Relaxed structures from a DFT study of Si in place of Al paired with C in place of N at the 180° domain wall on (10-10) in wurtzite AlN

They can include metastable forms and reference structures, such as a clean host or a free molecule. Learned potentials proposed many of the starting structures, and made any amorphous part.

The defect with the wall at one place (Al107CN107Si), relaxed in r2SCAN+rVV10:
216
Lattice="9.9454 0 0 0 9.3111 0 -0.0006 1.5534 24.2525" pbc="T T T"
N 2.713 2.242 0.938
Al 4.634 2.242 0.944
N 7.687 2.242 0.939
Al 9.606 2.242 0.943
N 2.713 5.346 0.938
Al 4.633 5.346 0.943
N 7.69 5.346 0.942
Al 9.609 5.346 0.942
N 2.714 8.449 0.938
Al 4.634 8.45 0.943
N 7.687 8.45 0.939
Al 9.607 8.449 0.944
N 0.244 0.69 1.811
Al 2.132 0.69 1.801
N 5.217 0.69 1.812
Al 7.105 0.69 1.801
N 0.244 3.794 1.811
Al 2.132 3.794 1.801
N 5.217 3.794 1.812
Al 7.105 3.793 1.801
N 0.245 6.897 1.811
Al 2.132 6.898 1.801
N 5.217 6.897 1.812
Al 7.105 6.898 1.801
N 2.723 0.69 3.601
Al 4.619 0.69 3.608
N 7.696 0.69 3.6
Al 9.592 0.69 3.608
N 2.723 3.794 3.601
Al 4.619 3.794 3.608
N 7.696 3.794 3.6
Al 9.592 3.794 3.608
N 2.723 6.898 3.601
Al 4.619 6.898 3.607
N 7.696 6.898 3.6
Al 9.592 6.898 3.607
N 0.236 2.242 4.497
Al 2.133 2.242 4.49
N 5.209 2.242 4.497
Al 7.106 2.242 4.489
N 0.236 5.346 4.497
Al 2.133 5.346 4.49
N 5.209 5.346 4.497
Al 7.106 5.346 4.488
N 0.236 8.449 4.497
Al 2.133 8.449 4.49
N 5.209 8.45 4.497
Al 7.105 8.45 4.489
N 2.729 2.242 6.286
Al 4.617 2.242 6.297
N 7.703 2.242 6.284
Al 9.59 2.242 6.297
N 2.729 5.346 6.286
Al 4.617 5.346 6.296
N 7.703 5.346 6.283
Al 9.59 5.346 6.297
N 2.729 8.45 6.286
Al 4.617 8.45 6.297
N 7.703 8.45 6.284
Al 9.591 8.449 6.297
N 0.227 0.69 7.161
Al 2.147 0.69 7.154
N 5.199 0.69 7.159
Al 7.119 0.69 7.151
N 0.227 3.794 7.161
Al 2.147 3.794 7.154
N 5.199 3.794 7.159
Al 7.119 3.794 7.151
N 0.226 6.898 7.162
Al 2.147 6.898 7.155
N 5.199 6.898 7.159
Al 7.119 6.898 7.151
Al 0.326 0.691 9.039
N 2.246 0.691 9.033
Al 5.299 0.69 9.038
N 7.22 0.69 9.028
Al 0.327 3.794 9.039
N 2.246 3.794 9.033
Al 5.3 3.795 9.038
N 7.22 3.795 9.028
Al 0.326 6.898 9.042
N 2.245 6.898 9.034
Al 5.299 6.898 9.038
N 7.22 6.898 9.027
Al 2.828 2.243 9.897
N 4.715 2.243 9.905
Al 7.8 2.243 9.891
N 9.689 2.243 9.909
Al 2.828 5.346 9.897
N 4.716 5.346 9.907
Al 7.8 5.348 9.892
N 9.689 5.345 9.911
Al 2.828 8.45 9.897
N 4.716 8.45 9.907
Al 7.8 8.449 9.892
N 9.689 8.451 9.911
Al 0.344 2.243 11.703
N 2.237 2.243 11.697
Al 5.314 2.243 11.701
N 7.209 2.243 11.684
Al 0.34 5.344 11.706
N 2.235 5.346 11.696
Al 5.316 5.346 11.703
N 7.211 5.349 11.688
N 7.211 8.447 11.688
Al 0.34 8.452 11.706
N 2.235 8.45 11.696
Al 5.315 8.45 11.703
Al 2.826 3.796 12.589
N 4.722 3.795 12.592
Al 7.792 3.795 12.58
N 9.695 3.787 12.605
Al 2.824 6.898 12.591
N 4.723 6.898 12.594
Al 7.793 6.898 12.592
N 9.694 6.898 12.594
Al 2.826 10.001 12.589
N 4.722 10.002 12.592
Al 7.792 10.001 12.58
N 9.695 10.01 12.605
Al 0.342 3.81 14.392
N 2.227 3.804 14.383
Al 5.311 3.784 14.392
N 7.215 3.797 14.356
Al 0.332 6.898 14.385
N 2.233 6.898 14.385
Al 5.316 6.898 14.388
N 7.211 6.898 14.385
Al 0.342 9.987 14.392
N 2.227 9.993 14.383
Al 5.311 10.013 14.392
N 7.215 9.999 14.356
Al 2.792 2.243 15.264
N 4.663 2.243 15.274
Al 7.777 2.243 15.291
Al 2.833 5.35 15.278
N 4.727 5.345 15.282
Al 7.781 5.338 15.287
N 9.686 5.346 15.283
Al 2.832 8.447 15.278
N 4.727 8.452 15.282
Al 7.781 8.459 15.287
N 9.686 8.45 15.283
N 9.753 2.243 15.366
Si 0.309 2.243 17.073
N 2.105 2.243 17.072
Al 5.307 2.243 17.073
C 7.2 2.243 17.072
Al 5.312 5.336 17.08
Al 0.341 5.353 17.059
N 2.225 5.353 17.066
N 7.215 5.364 17.086
Al 0.341 8.444 17.059
N 2.225 8.444 17.066
N 7.215 8.433 17.086
Al 5.311 8.461 17.08
N 9.753 3.723 17.926
N 9.753 10.074 17.927
Al 2.791 3.808 17.975
N 4.662 3.8 17.971
Al 7.778 3.782 17.963
Al 2.83 6.899 17.966
N 4.722 6.899 17.968
Al 7.789 6.898 17.978
N 9.695 6.899 17.971
Al 2.791 9.989 17.975
N 4.662 9.997 17.971
Al 7.777 10.015 17.963
Al 5.309 3.795 19.748
Al 5.308 10.003 19.748
Al 0.341 3.783 19.772
N 2.226 3.792 19.768
N 7.213 3.815 19.777
Al 0.342 6.899 19.761
N 2.237 6.899 19.758
Al 5.308 6.899 19.762
N 7.207 6.899 19.771
Al 0.341 10.015 19.772
N 2.226 10.005 19.768
N 7.213 9.982 19.777
Al 7.785 2.243 20.64
N 9.695 5.342 20.642
N 9.695 8.455 20.642
Al 2.835 2.243 20.654
N 4.726 2.243 20.653
N 9.686 2.243 20.655
Al 2.83 5.347 20.651
N 4.721 5.346 20.656
Al 7.795 5.351 20.659
Al 7.795 8.446 20.659
Al 2.83 8.45 20.651
N 4.721 8.452 20.656
N 2.226 2.243 22.444
N 7.201 2.243 22.444
N 2.226 5.347 22.443
N 2.226 8.451 22.443
Al 0.337 2.243 22.456
Al 5.314 2.243 22.452
Al 0.34 5.346 22.45
Al 5.313 5.346 22.454
N 7.201 5.35 22.453
N 7.201 8.448 22.453
Al 0.339 8.452 22.45
Al 5.313 8.451 22.454
Al 2.812 3.795 23.312
N 4.731 3.795 23.318
Al 7.782 3.794 23.312
N 9.703 3.796 23.316
Al 2.811 6.899 23.312
N 4.729 6.899 23.318
Al 7.782 6.899 23.319
N 9.703 6.899 23.312
Al 2.811 10.003 23.312
N 4.73 10.003 23.317
Al 7.782 10.004 23.312
N 9.703 10.002 23.316

The defect with the wall at one place (Al107CN107Si), relaxed in r2SCAN+rVV10:
216
Lattice="9.9454 0 0 0 9.3111 0 -0.0006 1.5534 24.2525" pbc="T T T"
N 2.72 2.241 0.94
Al 4.641 2.241 0.945
N 7.695 2.241 0.936
N 2.721 5.345 0.939
Al 4.641 5.345 0.945
N 7.694 5.344 0.937
Al 9.614 5.345 0.947
N 2.721 8.449 0.939
Al 4.642 8.449 0.945
N 7.694 8.449 0.937
Al 9.614 8.448 0.948
Al 9.614 2.241 0.95
N 0.252 0.687 1.82
Al 2.14 0.689 1.804
N 5.224 0.69 1.812
Al 7.113 0.691 1.8
N 0.252 3.795 1.821
Al 2.14 3.794 1.804
N 5.224 3.792 1.812
Al 7.113 3.792 1.8
N 0.252 6.897 1.819
Al 2.141 6.897 1.804
N 5.224 6.897 1.811
Al 7.113 6.897 1.799
N 2.729 0.689 3.604
Al 4.626 0.691 3.606
N 7.706 0.692 3.596
Al 9.599 0.686 3.616
N 2.729 3.794 3.604
Al 4.626 3.792 3.607
N 7.706 3.79 3.596
Al 9.599 3.797 3.616
N 2.732 6.897 3.603
Al 4.627 6.897 3.606
N 7.703 6.897 3.595
Al 9.597 6.897 3.613
N 0.245 2.241 4.504
Al 2.145 2.241 4.499
N 5.218 2.241 4.498
Al 7.119 2.241 4.497
Al 2.147 5.347 4.5
N 5.216 5.343 4.494
Al 7.116 5.342 4.486
N 0.247 5.354 4.518
N 0.247 8.44 4.518
Al 2.147 8.447 4.5
N 5.216 8.451 4.493
Al 7.116 8.452 4.486
N 2.733 2.242 6.292
Al 4.635 2.242 6.293
N 7.703 2.242 6.292
Al 9.597 2.242 6.294
N 2.73 5.346 6.293
Al 4.633 5.345 6.288
N 7.707 5.337 6.265
Al 9.593 5.343 6.309
N 2.73 8.449 6.293
Al 4.633 8.45 6.288
N 7.708 8.458 6.265
Al 9.593 8.451 6.309
N 0.247 0.689 7.191
Al 2.145 0.691 7.186
N 5.219 0.689 7.189
Al 7.12 0.684 7.192
N 0.247 3.794 7.191
Al 2.145 3.793 7.186
N 5.219 3.795 7.189
Al 7.12 3.799 7.192
Al 2.18 6.897 7.203
N 5.213 6.897 7.17
Al 7.121 6.898 7.174
N 0.259 6.897 7.284
N 2.728 0.69 8.979
Al 4.632 0.691 8.981
N 7.71 0.711 8.987
Al 9.595 0.685 8.972
N 2.728 3.794 8.979
Al 4.632 3.793 8.981
N 7.71 3.774 8.987
Al 9.595 3.799 8.973
N 2.776 6.898 8.979
Al 4.679 6.898 8.979
C 7.785 6.898 8.979
Si 9.572 6.897 8.98
N 0.259 5.426 9.827
N 0.259 8.368 9.827
N 0.25 2.242 9.874
Al 2.147 2.242 9.876
N 5.214 2.242 9.878
Al 7.114 2.242 9.881
N 5.212 5.332 9.884
Al 7.121 5.338 9.882
Al 2.179 5.36 9.866
Al 2.179 8.435 9.866
N 5.212 8.463 9.884
Al 7.12 8.458 9.882
N 2.734 2.242 11.667
Al 4.632 2.242 11.671
N 7.703 2.242 11.676
Al 9.598 2.242 11.665
N 2.73 5.347 11.665
Al 4.634 5.344 11.671
N 7.708 5.329 11.689
Al 9.595 5.359 11.662
N 2.73 8.448 11.665
Al 9.595 8.436 11.662
Al 4.634 8.452 11.671
N 7.708 8.466 11.689
N 0.248 3.802 12.543
N 0.248 9.993 12.543
Al 2.144 3.795 12.553
N 5.216 3.792 12.569
Al 7.112 3.79 12.569
N 0.247 6.898 12.559
Al 2.142 6.898 12.557
N 5.219 6.898 12.563
Al 7.116 6.898 12.552
Al 2.143 10.001 12.553
N 5.216 10.003 12.569
Al 7.112 10.006 12.569
N 2.738 3.795 14.349
N 2.74 6.898 14.349
N 2.738 10.001 14.349
Al 4.626 3.793 14.365
N 7.714 3.791 14.36
Al 9.601 3.796 14.353
Al 4.63 6.898 14.362
N 7.711 6.898 14.352
Al 9.597 6.898 14.36
Al 4.626 10.002 14.365
N 7.714 10.004 14.36
Al 9.601 9.999 14.353
N 0.239 2.242 15.214
Al 2.157 2.242 15.216
N 5.207 2.242 15.23
Al 7.129 2.242 15.227
N 0.237 5.346 15.22
Al 2.157 5.346 15.218
N 5.208 5.346 15.227
Al 7.129 5.346 15.22
N 0.237 8.45 15.22
Al 2.157 8.449 15.218
N 5.208 8.45 15.227
Al 7.129 8.449 15.221
Al 0.333 2.242 17.097
N 2.253 2.242 17.095
Al 5.306 2.242 17.107
N 7.225 2.242 17.103
Al 0.333 5.346 17.101
N 2.253 5.346 17.096
Al 5.306 5.346 17.105
N 7.226 5.346 17.099
Al 0.333 8.45 17.101
N 2.253 8.45 17.096
Al 5.306 8.45 17.105
N 7.226 8.45 17.099
Al 2.835 3.794 17.959
N 4.722 3.795 17.973
Al 7.808 3.795 17.962
N 9.696 3.793 17.969
Al 2.835 6.898 17.96
N 4.723 6.898 17.973
Al 7.808 6.898 17.961
N 9.696 6.898 17.97
Al 2.834 10.002 17.959
N 4.722 10.001 17.973
Al 7.808 10.001 17.962
N 9.696 10.002 17.969
Al 0.348 3.794 19.766
N 2.244 3.794 19.759
Al 5.32 3.795 19.768
N 7.217 3.795 19.761
Al 0.348 6.898 19.767
N 2.244 6.898 19.759
Al 5.321 6.898 19.768
N 7.217 6.898 19.761
Al 0.348 10.002 19.766
N 2.244 10.002 19.759
Al 5.321 10.001 19.769
N 7.217 10.001 19.761
Al 2.834 2.242 20.649
Al 7.807 2.243 20.649
Al 2.834 5.346 20.649
Al 7.807 5.346 20.649
Al 2.834 8.45 20.649
Al 7.807 8.45 20.649
N 4.731 2.243 20.657
N 9.703 2.243 20.656
N 4.731 5.346 20.657
N 9.704 5.346 20.656
N 4.731 8.45 20.657
N 9.704 8.45 20.656
N 2.237 2.243 22.444
N 7.21 2.243 22.444
N 2.237 5.346 22.444
N 7.21 5.346 22.445
N 2.237 8.45 22.444
N 7.21 8.45 22.445
Al 0.349 2.243 22.457
Al 5.322 2.243 22.457
Al 0.35 5.346 22.457
Al 5.322 5.346 22.457
Al 0.349 8.45 22.456
Al 5.322 8.45 22.457
Al 2.819 3.794 23.313
N 4.739 3.794 23.319
Al 7.795 3.794 23.312
N 9.715 3.794 23.322
Al 2.819 6.898 23.313
N 4.74 6.898 23.319
Al 7.793 6.898 23.312
N 9.714 6.898 23.32
Al 2.819 10.002 23.313
N 4.739 10.002 23.319
Al 7.793 10.002 23.312
N 9.714 10.002 23.32

The defect with the wall at one place (Al107CN107Si), relaxed in r2SCAN+rVV10:
216
Lattice="9.9454 0 0 0 9.3111 0 -0.0006 1.5534 24.2525" pbc="T T T"
N 2.711 2.243 0.937
Al 4.631 2.243 0.943
N 7.684 2.243 0.934
Al 9.604 2.243 0.943
N 2.711 5.346 0.937
Al 4.631 5.346 0.943
N 7.684 5.346 0.935
Al 9.604 5.346 0.943
N 2.711 8.45 0.937
Al 4.631 8.45 0.943
N 7.684 8.45 0.935
Al 9.604 8.45 0.943
N 0.241 0.691 1.812
Al 2.129 0.691 1.8
N 5.214 0.691 1.811
Al 7.101 0.691 1.797
N 0.241 3.794 1.813
Al 2.129 3.794 1.8
N 5.214 3.794 1.811
Al 7.102 3.794 1.797
N 0.241 6.898 1.812
Al 2.129 6.898 1.8
N 5.214 6.898 1.811
Al 7.102 6.898 1.797
N 2.719 0.691 3.6
Al 4.616 0.691 3.607
N 7.692 0.692 3.595
Al 9.588 0.691 3.607
N 2.719 3.794 3.6
Al 4.615 3.794 3.607
N 7.693 3.794 3.594
Al 9.589 3.794 3.61
N 2.719 6.898 3.6
Al 4.616 6.898 3.607
N 7.692 6.897 3.595
Al 9.588 6.898 3.607
N 0.234 2.241 4.5
Al 2.13 2.242 4.49
N 5.205 2.243 4.496
Al 7.102 2.244 4.483
N 0.234 5.348 4.5
Al 2.13 5.346 4.489
N 5.204 5.346 4.496
Al 7.102 5.344 4.483
N 0.234 8.45 4.498
Al 2.13 8.45 4.489
N 5.203 8.45 4.495
Al 7.1 8.45 4.481
N 2.725 2.242 6.286
Al 4.616 2.242 6.299
N 7.7 2.246 6.274
Al 9.584 2.241 6.3
N 2.725 5.347 6.286
Al 4.615 5.347 6.299
N 7.7 5.342 6.274
Al 9.585 5.347 6.3
N 2.724 8.45 6.288
Al 4.614 8.45 6.298
N 7.698 8.45 6.269
Al 9.582 8.45 6.294
Al 7.116 0.692 7.137
Al 7.116 6.896 7.137
N 0.217 0.684 7.173
Al 2.143 0.691 7.155
N 5.196 0.69 7.159
N 0.223 3.794 7.163
Al 2.145 3.794 7.155
N 5.197 3.795 7.161
Al 7.119 3.795 7.152
N 0.217 6.905 7.173
Al 2.143 6.898 7.155
N 5.196 6.899 7.159
Al 0.328 0.705 9.048
N 2.235 0.7 9.034
Al 5.312 0.679 9.043
N 7.243 0.693 8.997
Al 0.321 3.795 9.039
N 2.245 3.795 9.033
Al 5.309 3.795 9.041
N 7.225 3.795 9.031
Al 0.328 6.884 9.048
N 2.235 6.889 9.034
Al 5.312 6.91 9.043
N 7.243 6.896 8.997
Al 2.84 2.245 9.893
N 4.727 2.239 9.907
Al 7.79 2.235 9.903
N 9.683 2.244 9.913
Al 2.84 5.344 9.893
N 9.683 5.345 9.913
N 4.727 5.351 9.907
Al 7.79 5.354 9.903
Al 2.801 8.45 9.878
N 4.665 8.45 9.896
Al 7.788 8.45 9.91
N 9.751 8.45 9.997
Al 0.349 2.25 11.688
N 2.231 2.249 11.689
Al 5.319 2.232 11.708
N 7.22 2.26 11.708
Al 0.349 5.339 11.688
N 2.232 5.34 11.689
N 7.22 5.33 11.708
Al 5.319 5.358 11.708
Si 0.319 8.45 11.704
N 2.111 8.45 11.696
Al 5.314 8.45 11.701
C 7.205 8.45 11.693
Al 2.834 3.795 12.589
N 4.726 3.795 12.59
Al 7.792 3.795 12.6
N 9.7 3.795 12.595
Al 2.795 6.885 12.598
N 4.667 6.893 12.594
Al 7.78 6.911 12.585
N 9.759 6.97 12.551
N 9.758 9.93 12.551
Al 2.795 10.016 12.598
N 4.667 10.007 12.594
Al 7.78 9.989 12.585
Al 0.347 3.795 14.385
N 2.242 3.795 14.382
Al 5.314 3.795 14.385
N 7.211 3.795 14.394
Al 0.347 6.911 14.396
N 2.231 6.901 14.392
Al 5.314 6.899 14.37
N 7.217 6.878 14.4
Al 0.347 9.99 14.396
N 2.231 10 14.392
Al 5.314 10.002 14.37
N 7.217 10.023 14.4
Al 2.831 2.244 15.28
N 4.725 2.242 15.279
Al 7.796 2.248 15.288
N 9.699 2.238 15.265
Al 2.831 5.346 15.28
N 4.725 5.348 15.279
Al 7.796 5.342 15.288
N 9.699 5.351 15.265
Al 2.836 8.451 15.283
N 4.73 8.45 15.276
Al 7.786 8.451 15.269
N 9.689 8.451 15.278
Al 0.34 2.242 17.067
N 2.237 2.243 17.07
Al 5.314 2.243 17.071
N 7.212 2.246 17.08
Al 0.34 5.348 17.067
N 2.237 5.347 17.07
Al 5.314 5.347 17.07
N 7.212 5.344 17.08
Al 0.338 8.451 17.073
N 2.236 8.451 17.07
Al 5.315 8.451 17.069
N 7.211 8.451 17.071
Al 2.826 3.795 17.965
N 4.723 3.795 17.967
Al 7.798 3.795 17.972
N 9.697 3.795 17.96
Al 2.827 6.899 17.966
N 4.724 6.899 17.966
Al 7.797 6.9 17.965
N 9.696 6.898 17.964
Al 2.827 10.003 17.966
N 4.724 10.002 17.966
Al 7.797 10.002 17.965
N 9.696 10.003 17.964
Al 0.338 3.795 19.757
N 2.236 3.795 19.757
Al 5.31 3.795 19.76
N 7.209 3.795 19.763
Al 0.337 6.899 19.759
N 2.236 6.899 19.758
Al 5.31 6.899 19.76
N 7.209 6.9 19.759
Al 0.337 10.003 19.759
N 2.236 10.003 19.758
Al 5.31 10.003 19.76
N 7.209 10.002 19.759
Al 2.827 2.244 20.648
Al 7.8 2.243 20.649
Al 2.827 5.347 20.648
Al 7.8 5.348 20.649
Al 2.827 8.451 20.648
Al 7.8 8.451 20.649
N 4.722 2.243 20.654
N 9.695 2.244 20.653
N 4.722 5.348 20.654
N 9.695 5.347 20.653
N 4.722 8.451 20.654
N 9.695 8.451 20.653
N 2.228 2.244 22.442
N 7.201 2.243 22.443
N 2.228 5.347 22.442
N 7.201 5.348 22.443
N 2.228 8.451 22.442
N 7.2 8.451 22.442
Al 0.34 2.244 22.452
Al 5.312 2.244 22.453
Al 0.34 5.347 22.452
Al 5.312 5.348 22.453
Al 0.34 8.451 22.453
Al 5.312 8.451 22.453
Al 2.811 3.796 23.311
N 4.731 3.796 23.317
Al 7.784 3.796 23.309
N 9.704 3.796 23.317
Al 2.81 6.899 23.311
N 4.73 6.899 23.317
Al 7.784 6.899 23.31
N 9.704 6.899 23.317
Al 2.81 10.003 23.311
N 4.73 10.003 23.317
Al 7.784 10.003 23.31
N 9.704 10.003 23.317

The defect with the wall at one place (Al107CN107Si), relaxed in r2SCAN+rVV10:
216
Lattice="9.9454 0 0 0 9.3111 0 -0.0006 1.5534 24.2525" pbc="T T T"
N 2.709 2.242 0.937
Al 4.63 2.242 0.942
N 7.682 2.242 0.934
Al 9.602 2.242 0.944
N 2.709 5.346 0.937
Al 4.63 5.346 0.942
N 7.683 5.346 0.935
Al 9.603 5.345 0.944
N 2.709 8.45 0.937
Al 4.63 8.449 0.943
N 7.682 8.449 0.935
Al 9.603 8.45 0.944
N 0.239 0.69 1.814
Al 2.127 0.69 1.801
N 5.211 0.69 1.81
Al 7.1 0.691 1.797
N 0.239 3.794 1.815
Al 2.127 3.794 1.801
N 5.212 3.794 1.81
Al 7.1 3.794 1.797
N 0.239 6.898 1.814
Al 2.127 6.898 1.801
N 5.211 6.897 1.81
Al 7.1 6.897 1.798
N 2.715 0.69 3.601
Al 4.611 0.691 3.604
N 7.688 0.691 3.595
Al 9.583 0.69 3.608
N 2.714 3.794 3.601
Al 4.61 3.794 3.603
N 7.69 3.794 3.594
Al 9.584 3.794 3.611
N 2.715 6.898 3.601
Al 4.611 6.897 3.604
N 7.688 6.897 3.595
Al 9.583 6.898 3.608
N 0.229 2.24 4.504
Al 2.127 2.242 4.495
N 5.2 2.244 4.493
Al 7.1 2.244 4.487
N 0.229 5.348 4.504
Al 2.127 5.346 4.495
N 5.2 5.345 4.493
Al 7.1 5.344 4.487
N 0.228 8.45 4.502
Al 2.127 8.45 4.495
N 5.199 8.45 4.493
Al 7.098 8.45 4.486
N 2.71 2.241 6.29
Al 4.611 2.245 6.287
N 7.687 2.246 6.278
Al 9.584 2.239 6.299
N 2.71 5.347 6.29
Al 4.611 5.343 6.287
N 7.688 5.342 6.278
Al 9.584 5.35 6.299
N 2.711 8.45 6.29
Al 4.611 8.45 6.288
N 7.682 8.45 6.276
Al 9.579 8.45 6.295
N 0.227 0.68 7.207
Al 2.121 0.689 7.18
N 5.192 0.694 7.175
Al 7.089 0.695 7.161
N 0.227 3.794 7.191
Al 2.123 3.794 7.18
N 5.199 3.794 7.184
Al 7.096 3.794 7.178
N 0.226 6.908 7.207
Al 2.121 6.899 7.18
N 5.192 6.894 7.175
Al 7.089 6.893 7.161
N 7.69 0.699 8.934
N 7.69 6.889 8.934
N 2.707 0.692 8.979
Al 4.605 0.693 8.978
Al 9.561 0.697 9
N 2.726 3.794 8.973
Al 4.621 3.794 8.99
N 7.691 3.794 8.973
Al 9.573 3.794 8.986
N 2.707 6.896 8.979
Al 4.605 6.895 8.978
Al 9.561 6.891 9
Al 2.141 2.248 9.841
Al 7.117 2.232 9.845
Al 2.141 5.341 9.841
Al 7.117 5.356 9.845
N 5.134 8.45 9.823
Al 7.093 8.45 9.817
N 0.217 2.243 9.853
N 5.195 2.239 9.851
N 0.217 5.345 9.853
N 5.195 5.35 9.851
N 0.212 8.45 9.949
Al 2.164 8.45 9.852
Al 0.333 2.248 11.721
N 2.24 2.247 11.719
Al 5.309 2.232 11.731
N 7.237 2.261 11.726
Al 0.333 5.34 11.721
N 2.24 5.341 11.719
N 7.237 5.328 11.726
Al 5.309 5.357 11.731
Si 0.306 8.45 11.725
Al 5.349 8.45 11.722
C 7.271 8.45 11.686
N 2.12 8.45 11.756
Al 2.841 3.794 12.584
N 4.724 3.794 12.594
Al 7.8 3.795 12.594
N 9.695 3.794 12.603
Al 2.812 6.886 12.598
N 4.678 6.9 12.591
Al 7.799 6.906 12.575
N 9.758 6.965 12.559
N 9.758 9.934 12.559
Al 2.812 10.014 12.598
N 4.678 10 12.591
Al 7.799 9.994 12.575
Al 0.357 3.795 14.392
N 2.248 3.795 14.383
Al 5.322 3.795 14.389
N 7.217 3.795 14.393
Al 0.359 6.909 14.403
N 2.242 6.9 14.396
Al 5.327 6.899 14.373
N 7.227 6.879 14.396
Al 0.359 9.991 14.403
N 2.242 10.001 14.396
Al 5.327 10.001 14.373
N 7.227 10.021 14.395
Al 2.838 2.244 15.281
N 4.732 2.241 15.278
Al 7.802 2.247 15.285
N 9.706 2.238 15.267
Al 2.838 5.345 15.281
N 4.732 5.348 15.278
Al 7.802 5.343 15.285
N 9.706 5.351 15.267
Al 2.844 8.45 15.284
N 4.739 8.45 15.276
Al 7.795 8.45 15.265
N 9.699 8.45 15.28
Al 0.346 2.241 17.069
N 2.243 2.243 17.071
Al 5.32 2.242 17.071
N 7.218 2.245 17.078
Al 0.346 5.348 17.07
N 2.243 5.346 17.071
Al 5.32 5.347 17.071
N 7.218 5.344 17.078
Al 0.344 8.45 17.075
N 2.243 8.45 17.072
Al 5.322 8.45 17.069
N 7.219 8.45 17.069
Al 2.832 3.795 17.967
N 4.729 3.795 17.966
Al 7.804 3.795 17.971
N 9.703 3.795 17.961
Al 2.832 6.898 17.966
N 4.73 6.899 17.966
Al 7.803 6.9 17.965
N 9.702 6.898 17.965
Al 2.832 10.002 17.966
N 4.73 10.002 17.966
Al 7.803 10.001 17.965
N 9.702 10.003 17.965
Al 0.341 3.795 19.759
N 2.24 3.795 19.758
Al 5.314 3.795 19.76
N 7.213 3.795 19.762
Al 0.341 6.898 19.76
N 2.24 6.899 19.758
Al 5.314 6.899 19.76
N 7.213 6.899 19.758
Al 0.341 10.003 19.76
N 2.24 10.003 19.758
Al 5.314 10.002 19.76
N 7.213 10.002 19.758
Al 2.83 2.243 20.649
Al 7.803 2.243 20.649
Al 2.83 5.347 20.649
Al 7.803 5.348 20.649
Al 2.83 8.451 20.649
Al 7.803 8.451 20.649
N 4.726 2.243 20.654
N 9.698 2.244 20.653
N 4.726 5.347 20.654
N 9.698 5.346 20.653
N 4.725 8.451 20.654
N 9.698 8.451 20.654
N 2.229 2.243 22.442
N 7.202 2.243 22.442
N 2.229 5.347 22.442
N 7.202 5.348 22.442
N 2.229 8.451 22.442
N 7.202 8.451 22.442
Al 0.341 2.244 22.453
Al 5.314 2.243 22.453
Al 0.341 5.347 22.453
Al 5.314 5.347 22.453
Al 0.341 8.451 22.454
Al 5.314 8.451 22.453
Al 2.811 3.795 23.311
N 4.731 3.795 23.317
Al 7.784 3.795 23.31
N 9.705 3.795 23.318
Al 2.81 6.899 23.311
N 4.73 6.899 23.317
Al 7.784 6.899 23.31
N 9.705 6.899 23.318
Al 2.811 10.003 23.311
N 4.731 10.003 23.317
Al 7.784 10.003 23.31
N 9.704 10.003 23.318
